Relaxed structures: amorphous La66Zr34 oxide

A learned potential made each cell by melting and quenching, and DFT then relaxed it at 0 K.

A cell of the glass, with its volume free (26 La, 65 O and 13 Zr atoms), relaxed in r2SCAN+rVV10:
104
Lattice="11.7323 0 0 0 11.7323 0 0 0 11.7323" pbc="T T T"
O 1.742 7.195 0.064
La 11.218 6.153 0.168
O 3.339 0.123 0.415
O 9.664 1.729 0.494
O 9.498 10.44 0.499
La 0.214 2.908 0.616
O 0.865 10.699 0.777
O 6.835 9.701 1.037
La 7.714 0.189 1.146
La 6.296 5.244 1.106
O 10.032 4.323 1.151
O 1.601 4.883 1.24
O 7.535 2.958 1.542
O 4.816 3.182 1.61
O 10.229 7.783 1.591
O 3.912 9.228 1.565
Zr 2.497 10.546 1.979
O 7.722 6.827 2.193
La 2.41 7.044 2.339
La 10.716 9.968 2.328
Zr 9.428 2.875 2.551
O 4.783 6.726 2.624
La 2.769 3.054 2.823
La 6.046 8.636 2.919
O 9.334 0.056 2.965
O 11.457 2.491 2.972
O 6.149 0.479 3.116
Zr 6.157 2.62 3.087
O 1.398 9.224 3.127
Zr 9.463 6.687 3.242
O 2.706 0.358 3.264
O 9.549 4.578 3.7
O 11.624 6.652 3.698
O 2.953 5.118 3.754
O 6.239 4.526 3.888
O 8.883 8.65 3.965
O 8.028 2.412 4.082
O 4.484 2.318 4.259
Zr 4.459 0.134 4.49
Zr 4.737 5.836 4.545
O 4.778 9.912 4.584
La 0.119 4.574 4.802
La 8.05 0.133 4.865
La 0.654 0.845 4.973
O 1.725 2.843 4.973
O 6.261 7.391 5.101
O 9.11 6.304 5.401
O 3.333 7.147 5.492
La 0.956 8.17 5.453
La 7.953 4.287 5.723
O 3.038 0.443 5.94
O 10.074 0.488 5.86
Zr 8.284 8.063 5.854
O 5.817 0.589 6.009
O 0.603 10.402 6.002
O 4.623 4.872 6.333
O 10.383 3.755 6.548
O 8.16 10.029 6.525
La 3.869 2.661 6.584
O 0.805 6.08 6.612
La 4.836 8.602 6.718
O 7.916 2.094 6.844
O 10.296 8.197 6.77
Zr 9.911 1.974 7.316
Zr 2.865 5.938 7.347
O 0.247 1.272 7.387
La 10.492 10.371 7.423
O 2.276 8.597 7.486
O 7.177 7.87 7.615
O 2.446 3.995 7.66
La 2.294 10.999 7.728
Zr 6.558 0.812 7.889
La 10.384 6.064 8.001
O 8.274 5.108 8.108
O 4.474 6.876 8.177
O 5.695 10.638 8.31
O 5.303 2.16 8.496
O 8.348 0.024 8.596
Zr 7.497 9.636 8.627
La 0.982 2.845 9.029
O 2.664 1.011 9.287
O 9.967 2.204 9.263
O 2.083 6.034 9.317
La 6.425 6.054 9.284
O 0.388 10.614 9.341
O 9.23 9.506 9.565
La 1.34 8.279 9.699
O 10.945 7.242 9.926
O 2.94 9.991 10.044
O 6.603 8.56 10.143
O 11.358 4.302 10.441
La 10.154 0.035 10.455
O 6.44 3.853 10.662
O 0.41 1.266 10.83
La 8.748 3.635 10.802
Zr 1.866 11.594 10.794
La 4.755 2.246 10.851
O 2.554 3.373 10.929
O 6.216 0.383 11.046
Zr 2.692 5.377 11.124
O 8.076 6.02 11.119
La 5.035 10.071 11.163
O 4.558 5.862 11.337
La 8.483 8.31 11.619

A cell of the glass, with its volume free (24 La, 60 O and 12 Zr atoms), relaxed in r2SCAN+rVV10:
96
Lattice="11.6603 0 0 0 11.6603 0 0 0 11.6603" pbc="T T T"
O 4.477 1.986 0.015
O 7.52 7.441 0.57
O 6.168 0.243 0.717
O 11.559 2.611 0.784
O 1.425 8.63 0.811
La 3.832 4.205 0.89
O 1.948 5.55 0.997
O 11.219 11.26 0.985
La 7.68 10.201 1.125
O 8.93 4.851 1.238
O 10.98 6.826 1.158
Zr 5.48 7.359 1.337
La 1.645 0.939 1.638
O 3.704 11.039 1.836
La 9.393 2.427 1.909
O 6.774 2.801 1.884
O 9.621 9.194 1.878
O 5.797 5.517 2.172
O 3.706 7.713 2.161
O 6.042 9.067 2.378
La 9.095 6.914 2.483
O 3.089 2.479 2.612
O 8.94 0.264 2.742
La 1.29 7.343 2.667
La 5.083 1.158 2.873
Zr 10.591 10.732 2.917
Zr 6.816 4.218 3.437
Zr 4.21 9.44 3.417
O 0.435 0.323 3.537
O 0.026 9.182 3.799
O 8.56 3.06 4.011
O 7.975 5.678 4.199
O 10.685 6.654 4.304
O 6.357 0.211 4.45
O 5.396 3.313 4.428
O 2.573 8.567 4.363
O 3.623 11.251 4.404
O 5.146 8.939 5.092
O 9.665 10.294 5.051
La 8.377 0.849 5.196
La 1.515 10.568 5.225
Zr 10.419 8.401 5.339
La 9.672 4.712 5.52
La 3.381 2.704 5.605
O 1.088 3.09 6.322
La 5.221 11.01 6.333
La 3.63 7.7 6.402
O 9.781 2.464 6.55
O 9.045 7.871 6.764
O 0.08 8.803 6.779
O 3.649 1.017 7.044
O 3.054 9.777 7.027
O 0.149 11.577 7.025
O 7.062 0.916 7.133
O 8.179 4.904 7.328
O 1.879 6.397 7.278
Zr 11.586 1.867 7.358
O 3.83 3.873 7.519
O 10.827 5.802 7.569
O 7.054 10.008 7.886
La 9.812 10.098 8.039
Zr 9.043 6.501 8.317
Zr 0.443 7.36 8.31
La 1.594 4.362 8.416
O 4.572 7.255 8.537
La 8.597 3.014 8.619
O 9.189 0.609 8.837
La 1.85 10.827 8.768
O 1.438 1.657 8.87
Zr 7.148 0.056 9.002
O 10.904 2.95 9.04
La 5.196 5.163 9.058
La 3.838 1.879 9.269
O 10.242 7.999 9.259
O 6.444 1.984 9.524
O 7.274 6.601 9.477
O 1.497 8.633 9.502
La 6.158 8.66 9.58
O 5.091 11.232 9.551
O 11.3 10.659 9.734
O 0.875 6.056 9.919
O 9.367 5.178 10.095
O 3.311 4.172 10.182
O 7.878 10.282 10.453
La 10.866 1.074 10.611
O 2.574 0.03 10.926
O 6.511 4.174 10.962
La 2.715 7.346 11.034
Zr 7.832 5.605 11.306
O 4.864 6.334 11.333
O 8.622 1.858 11.427
La 11.133 9.018 11.475
O 4.791 9.094 11.475
Zr 6.578 2.168 11.582
La 11.414 4.929 11.649
Zr 4.366 11.08 11.576

A cell of the glass, with its volume free (24 La, 60 O and 12 Zr atoms), relaxed in r2SCAN+rVV10:
96
Lattice="11.4375 0 0 0 11.4375 0 0 0 11.4375" pbc="T T T"
La 11.369 4.293 0.039
O 0.697 7.033 0.119
La 4.145 9.424 0.087
La 10.388 11.214 0.322
O 0.119 1.941 0.352
O 9.817 8.53 0.558
O 6.42 7.83 0.694
O 5.187 1.955 1.215
O 5.839 10.584 1.155
O 8.472 2.063 1.272
O 2.455 3.677 1.502
La 7.837 4.402 1.594
O 0.683 9.837 1.612
O 3.141 11.14 1.561
O 5.424 5.334 1.79
La 2.436 6.03 1.946
Zr 11.259 7.995 1.869
La 7.826 9.451 1.997
O 3.562 8.203 2.052
La 1.572 1.671 2.265
O 0.008 5.885 2.364
Zr 4.994 0.347 2.524
O 9.488 11.173 2.565
Zr 2.416 9.777 2.909
Zr 8.422 1.49 3.239
La 4.711 3.673 3.316
O 6.941 3.039 3.362
O 8.029 5.764 3.4
O 9.953 8.213 3.433
O 6.825 0.194 3.477
O 3.671 1.668 3.481
La 5.57 7.02 3.578
O 1.276 8.177 3.594
O 9.738 3.369 3.849
O 6.916 8.756 3.954
O 1.335 11.211 3.986
O 2.98 5.712 4.109
O 4.048 10.5 4.085
La 10.197 5.878 4.237
O 1.254 2.63 4.531
La 10.684 10.256 4.511
O 9.726 1.011 4.869
O 5.479 5.184 5.083
La 7.606 4.234 5.376
La 2.905 0.741 5.546
Zr 10.927 2.608 5.494
O 4.602 8.07 5.637
La 6.083 9.996 5.639
La 2.217 7.654 5.713
O 7.318 1.716 5.947
La 2.755 4.359 6.029
O 4.271 2.657 6.153
O 0.484 6.024 6.21
O 8.769 10.282 6.247
O 7.942 6.342 6.361
O 9.879 4.094 6.475
O 0.543 9.35 6.471
Zr 8.776 0.699 6.936
O 4.773 0.189 7.119
O 10.654 1.287 7.147
O 0.958 3.286 7.116
La 9.154 8.036 7.104
La 5.684 6.604 7.271
Zr 5.858 2.108 7.407
O 3.222 6.198 7.432
O 6.828 8.698 7.518
O 6.476 4.025 7.597
O 2.006 0.221 7.73
Zr 11.281 4.897 7.863
Zr 0.926 9.936 8.41
O 7.628 1.225 8.539
O 9.889 6.196 8.599
Zr 3.756 0.197 8.963
O 0.455 8.029 9.022
La 0.583 1.83 9.081
La 8.168 4.554 9.219
O 5.04 1.953 9.26
O 10.349 3.542 9.348
O 9.226 8.689 9.285
O 2.713 9.742 9.42
O 1.159 4.89 9.5
O 6.958 6.517 9.528
O 11.215 11.075 9.52
La 2.476 6.891 9.582
La 7.026 9.016 9.813
O 4.699 7.686 9.954
O 5.311 10.777 9.962
O 2.671 1.454 10.149
Zr 10.344 7.364 10.305
La 6.824 1.067 10.955
O 6.49 4.238 10.951
La 3.984 3.21 11.065
O 3.676 5.567 11.14
Zr 5.665 6.231 11.152
O 8.208 10.756 11.193
O 9.48 5.597 11.26

A cell of the glass, with its volume free (24 La, 60 O and 12 Zr atoms), relaxed in r2SCAN+rVV10:
96
Lattice="11.4002 0 0 0 11.4002 0 0 0 11.4002" pbc="T T T"
O 7.139 6.735 0.177
La 0.091 9.816 0.38
O 1.944 11.315 0.362
Zr 5.285 0.741 0.523
O 0.155 6.255 0.538
Zr 10.797 4.416 0.873
La 9.203 1.197 1.036
O 3.879 2.157 0.953
O 7.158 11.322 1.155
O 8.951 3.545 1.435
O 1.248 3.652 1.396
O 4.591 7.057 1.447
La 3.54 4.709 1.514
O 5.983 4.653 1.71
O 4.546 10.809 1.925
La 9.947 7.458 2.003
La 3.29 8.921 2.014
O 9.887 10.329 2.058
Zr 6.493 6.72 2.226
O 7.459 8.534 2.199
O 0.759 8.508 2.524
O 10.696 5.214 2.92
O 8.223 6 3.127
La 3.176 0.999 3.186
La 7.14 3.246 3.255
O 8.595 1.354 3.388
La 7.284 10.696 3.428
O 0.776 1.331 3.598
O 3.417 3.361 3.552
O 2.62 5.853 3.645
La 0.983 3.771 3.929
O 5.719 1.083 3.955
O 2.368 10.141 4.003
La 11.358 10.635 3.981
O 5.456 6.297 4.095
La 1.41 7.481 4.541
O 10.061 7.852 4.474
Zr 9.462 5.652 4.713
Zr 4.042 4.791 4.913
O 8.589 3.883 5.028
O 6.788 8.915 5.097
O 5.674 3.545 5.156
O 9.185 10.549 5.254
O 0.089 5.789 5.419
O 3.685 8.103 5.538
O 3.343 1.104 5.623
La 9.446 1.702 5.656
Zr 5.535 7.449 5.826
Zr 8.697 8.63 5.783
Zr 5.345 1.555 5.918
O 11.359 3.121 5.912
O 8.113 6.525 6.067
O 2.498 4.192 6.152
La 3.023 10.242 6.329
O 0.695 10.932 6.4
O 7.355 1.827 6.57
O 4.982 5.614 6.642
La 1.447 1.787 7.019
O 5.365 11.156 7.021
La 7.118 4.345 7.054
Zr 0.562 5.113 7.283
O 9.328 8.711 7.63
O 5.043 2.644 7.717
O 9.853 4.654 7.669
O 6.193 7.973 7.758
O 10.324 1.5 8
O 2.215 6.119 8.015
La 3.794 4.504 8.42
O 11.217 6.701 8.396
La 10.461 10.581 8.439
O 3.71 9.383 8.476
Zr 5.803 9.743 8.505
O 0.92 3.577 8.713
La 6.711 1.363 8.904
O 2.097 0.716 9.029
La 9.137 6.783 9.01
O 7.579 10.603 9.022
O 8.122 3.146 9.067
Zr 10.152 3.23 9.117
O 6.043 5.174 9.239
O 0.921 9.577 9.527
La 1.383 7.016 10.047
Zr 2.789 10.411 9.958
O 4.724 0.14 10.116
La 5.049 7.026 10.435
O 5.793 9.113 10.444
O 9.697 4.881 10.49
O 3.229 5.317 10.643
O 9.93 11.129 10.719
O 9.82 8.192 10.906
La 1.781 2.113 10.967
O 10.875 2.576 11.029
La 7.373 4.33 11.097
O 6.685 2.076 11.245
O 2.812 8.657 11.186
La 7.881 9.45 11.324
